Relaxed structures from a DFT study of these cases:
- Cl in place of one Ir atom 1.8 Å below the Ir(100) surface
- Cl in place of one Ir atom 3.8 Å below the Ir(100) surface

They can include metastable forms, forms that only their symmetry keeps from distorting, and reference structures, such as a clean host or a free molecule. Many lattices were held, and may come from another functional. Learned potentials proposed many of the starting structures, and made any amorphous part.

A slab (1 Cl and 47 Ir atoms), relaxed in rev-vdW-DF2 with the first 16 atoms held:
48
Lattice="7.7231 0 0 0 7.7231 0 0 0 23.2" pbc="T T F"
Ir 1.931 0 5.5
Ir 5.792 0 5.5
Ir 0 1.931 5.5
Ir 3.862 1.931 5.5
Ir 1.931 3.862 5.5
Ir 5.792 3.862 5.5
Ir 0 5.792 5.5
Ir 3.862 5.792 5.5
Ir 0 0 7.431
Ir 3.862 0 7.431
Ir 1.931 1.931 7.431
Ir 5.792 1.931 7.431
Ir 0 3.862 7.431
Ir 3.862 3.862 7.431
Ir 1.931 5.792 7.431
Ir 5.792 5.792 7.431
Ir 5.792 3.862 9.348
Ir 3.871 1.929 9.361
Ir 7.714 1.929 9.361
Ir 1.931 3.871 9.351
Ir 3.864 5.794 9.352
Ir 7.72 5.794 9.352
Ir 1.931 7.72 9.359
Ir 5.792 7.721 9.357
Ir 0.005 0.002 11.293
Ir 3.857 0.002 11.293
Ir 1.931 1.933 11.298
Ir 5.792 1.94 11.286
Ir 0.007 3.86 11.285
Ir 3.854 3.86 11.285
Ir 1.93 5.796 11.282
Ir 5.792 5.782 11.292
Ir 5.792 0.01 13.177
Ir 0.038 1.927 13.245
Ir 3.823 1.927 13.245
Ir 1.931 3.828 13.226
Ir 0.015 5.782 13.192
Ir 3.847 5.782 13.192
Ir 1.93 0.025 13.283
Ir 5.792 3.846 13.254
Ir 5.792 1.897 15.04
Ir 5.792 5.802 15.034
Ir 3.926 7.691 15.032
Ir 7.658 7.691 15.032
Ir 3.896 3.872 15.056
Ir 7.689 3.872 15.056
Ir 1.931 5.857 15.054
Cl 1.931 3.94 16.625

A slab (1 Cl and 47 Ir atoms), relaxed in rev-vdW-DF2 with the first 16 atoms held:
48
Lattice="7.7231 0 0 0 7.7231 0 0 0 23.2" pbc="T T F"
Ir 1.931 0 5.5
Ir 5.792 0 5.5
Ir 0 1.931 5.5
Ir 3.862 1.931 5.5
Ir 1.931 3.862 5.5
Ir 5.792 3.862 5.5
Ir 0 5.792 5.5
Ir 3.862 5.792 5.5
Ir 0 0 7.431
Ir 3.862 0 7.431
Ir 1.931 1.931 7.431
Ir 5.792 1.931 7.431
Ir 0 3.862 7.431
Ir 3.862 3.862 7.431
Ir 1.931 5.792 7.431
Ir 5.792 5.792 7.431
Ir 3.869 1.923 9.341
Ir 7.715 1.923 9.341
Ir 1.931 3.862 9.34
Ir 3.869 5.8 9.341
Ir 7.715 5.8 9.341
Ir 1.931 0 9.37
Ir 5.792 0 9.358
Ir 5.792 3.862 9.37
Ir 3.877 0 11.301
Ir 7.708 0 11.301
Ir 1.93 1.875 11.281
Ir 5.792 1.915 11.301
Ir 3.918 3.862 11.281
Ir 7.667 3.861 11.281
Ir 1.931 5.849 11.281
Ir 5.792 5.808 11.301
Cl 1.931 3.863 12.646
Ir 1.93 0 13.298
Ir 5.792 0 13.28
Ir 3.897 1.895 13.284
Ir 7.687 1.895 13.284
Ir 5.792 3.861 13.298
Ir 3.898 5.828 13.284
Ir 7.687 5.828 13.284
Ir 0.008 0 15.114
Ir 3.853 0 15.113
Ir 5.792 1.939 15.114
Ir 1.931 1.992 15.076
Ir 0.061 3.861 15.077
Ir 3.8 3.861 15.076
Ir 1.931 5.731 15.077
Ir 5.792 5.784 15.113

A slab (1 Cl and 47 Ir atoms), relaxed in rev-vdW-DF2 with the first 16 atoms held:
48
Lattice="7.7231 0 0 0 7.7231 0 0 0 23.2" pbc="T T F"
Ir 1.931 0 5.5
Ir 5.792 0 5.5
Ir 0 1.931 5.5
Ir 3.862 1.931 5.5
Ir 1.931 3.862 5.5
Ir 5.792 3.862 5.5
Ir 0 5.792 5.5
Ir 3.862 5.792 5.5
Ir 0 0 7.431
Ir 3.862 0 7.431
Ir 1.931 1.931 7.431
Ir 5.792 1.931 7.431
Ir 0 3.862 7.431
Ir 3.862 3.862 7.431
Ir 1.931 5.792 7.431
Ir 5.792 5.792 7.431
Ir 3.867 1.925 9.344
Ir 7.711 1.933 9.345
Ir 3.859 5.804 9.345
Ir 1.932 0.008 9.357
Ir 5.792 0 9.358
Ir 1.924 3.868 9.363
Ir 5.785 3.86 9.357
Ir 0 5.793 9.353
Ir 1.878 1.877 11.259
Ir 5.795 1.918 11.297
Ir 3.916 3.914 11.259
Ir 7.679 3.874 11.282
Ir 1.918 5.836 11.283
Ir 5.805 5.809 11.302
Ir 3.874 7.721 11.296
Ir 7.707 7.71 11.302
Cl 2.269 3.523 12.872
Ir 0.016 5.776 13.243
Ir 3.923 1.869 13.331
Ir 7.68 1.9 13.26
Ir 5.814 3.864 13.276
Ir 3.892 5.835 13.26
Ir 1.928 7.701 13.275
Ir 5.799 7.716 13.28
Ir 1.887 1.918 15.129
Ir 5.826 1.931 15.117
Ir 0.081 3.85 15.061
Ir 3.874 3.905 15.129
Ir 1.942 5.712 15.061
Ir 5.819 5.778 15.098
Ir 0.014 7.697 15.097
Ir 3.86 7.689 15.117

A slab (1 Cl and 47 Ir atoms), relaxed in rev-vdW-DF2 with the first 16 atoms held:
48
Lattice="7.7231 0 0 0 7.7231 0 0 0 23.2" pbc="T T F"
Ir 1.931 0 5.5
Ir 5.792 0 5.5
Ir 0 1.931 5.5
Ir 3.862 1.931 5.5
Ir 1.931 3.862 5.5
Ir 5.792 3.862 5.5
Ir 0 5.792 5.5
Ir 3.862 5.792 5.5
Ir 0 0 7.431
Ir 3.862 0 7.431
Ir 1.931 1.931 7.431
Ir 5.792 1.931 7.431
Ir 0 3.862 7.431
Ir 3.862 3.862 7.431
Ir 1.931 5.792 7.431
Ir 5.792 5.792 7.431
Ir 5.793 0 9.348
Ir 0 1.932 9.347
Ir 3.86 1.932 9.345
Ir 0.001 5.791 9.346
Ir 3.86 5.792 9.347
Ir 1.931 0.002 9.358
Ir 1.931 3.861 9.37
Ir 5.79 3.86 9.358
Ir 3.864 0.01 11.267
Ir 7.719 0.004 11.263
Ir 1.93 1.948 11.306
Ir 5.781 1.928 11.267
Ir 0.014 3.857 11.292
Ir 3.844 3.861 11.305
Ir 1.935 5.778 11.291
Ir 5.788 5.796 11.263
Ir 1.945 0.007 13.218
Ir 0.023 1.941 13.196
Ir 3.842 1.95 13.227
Ir 5.784 3.846 13.218
Ir 0.015 5.777 13.162
Ir 3.849 5.768 13.196
Ir 5.797 7.717 13.218
Ir 0.101 3.872 14.934
Ir 1.919 5.691 14.935
Ir 1.873 1.935 15.038
Ir 5.831 1.913 15.031
Ir 3.856 3.918 15.038
Ir 5.825 5.791 15.031
Ir 0 7.689 15.031
Ir 3.878 7.684 15.031
Cl 2.97 2.822 16.958

A slab (1 Cl and 47 Ir atoms), relaxed in rev-vdW-DF2 with the first 16 atoms held:
48
Lattice="7.7231 0 0 0 7.7231 0 0 0 23.2" pbc="T T F"
Ir 1.931 0 5.5
Ir 5.792 0 5.5
Ir 0 1.931 5.5
Ir 3.862 1.931 5.5
Ir 1.931 3.862 5.5
Ir 5.792 3.862 5.5
Ir 0 5.792 5.5
Ir 3.862 5.792 5.5
Ir 0 0 7.431
Ir 3.862 0 7.431
Ir 1.931 1.931 7.431
Ir 5.792 1.931 7.431
Ir 0 3.862 7.431
Ir 3.862 3.862 7.431
Ir 1.931 5.792 7.431
Ir 5.792 5.792 7.431
Ir 3.871 1.898 9.344
Ir 1.888 3.825 9.326
Ir 5.825 3.852 9.344
Ir 3.899 5.835 9.326
Ir 1.925 0.011 9.355
Ir 5.794 0.013 9.361
Ir 7.71 1.93 9.361
Ir 7.712 5.798 9.355
Cl 3.525 4.198 11.066
Ir 3.863 0.021 11.315
Ir 7.711 0.012 11.312
Ir 1.893 1.885 11.317
Ir 5.778 1.945 11.308
Ir 7.702 3.86 11.315
Ir 5.838 5.83 11.317
Ir 1.864 5.859 11.36
Ir 1.921 0.024 13.278
Ir 5.781 0.022 13.269
Ir 7.701 1.942 13.269
Ir 3.852 1.953 13.255
Ir 1.898 3.855 13.316
Ir 5.77 3.872 13.255
Ir 3.869 5.825 13.316
Ir 7.699 5.802 13.278
Ir 3.845 0.03 15.093
Ir 7.713 0.01 15.106
Ir 1.916 1.936 15.113
Ir 5.777 1.946 15.103
Ir 3.861 3.862 15.083
Ir 7.693 3.879 15.092
Ir 1.914 5.809 15.11
Ir 5.787 5.807 15.113

A slab (1 Cl and 47 Ir atoms), relaxed in rev-vdW-DF2 with the first 16 atoms held:
48
Lattice="7.7231 0 0 0 7.7231 0 0 0 23.2" pbc="T T F"
Ir 1.931 0 5.5
Ir 5.792 0 5.5
Ir 0 1.931 5.5
Ir 3.862 1.931 5.5
Ir 1.931 3.862 5.5
Ir 5.792 3.862 5.5
Ir 0 5.792 5.5
Ir 3.862 5.792 5.5
Ir 0 0 7.431
Ir 3.862 0 7.431
Ir 1.931 1.931 7.431
Ir 5.792 1.931 7.431
Ir 0 3.862 7.431
Ir 3.862 3.862 7.431
Ir 1.931 5.792 7.431
Ir 5.792 5.792 7.431
Ir 1.939 0.006 9.346
Ir 1.912 3.846 9.319
Ir 3.877 5.81 9.319
Ir 7.717 5.784 9.346
Ir 5.789 0.006 9.353
Ir 3.865 1.93 9.357
Ir 7.717 1.934 9.353
Ir 5.793 3.858 9.357
Ir 3.876 0.007 11.293
Ir 1.902 1.874 11.285
Ir 5.799 1.924 11.293
Ir 7.716 3.847 11.293
Ir 1.889 5.833 11.268
Ir 5.849 5.821 11.285
Ir 0.003 7.72 11.299
Cl 3.579 4.144 11.611
Ir 1.933 0 13.263
Ir 5.81 0.004 13.258
Ir 3.879 1.893 13.275
Ir 7.719 1.913 13.257
Ir 1.888 3.819 13.307
Ir 5.83 3.843 13.275
Ir 0 5.789 13.263
Ir 3.903 5.835 13.307
Ir 1.93 1.906 15.107
Ir 5.806 1.916 15.11
Ir 3.882 3.84 15.073
Ir 0.002 3.855 15.099
Ir 1.935 5.787 15.107
Ir 5.817 5.792 15.107
Ir 0.012 7.71 15.097
Ir 3.868 7.721 15.099
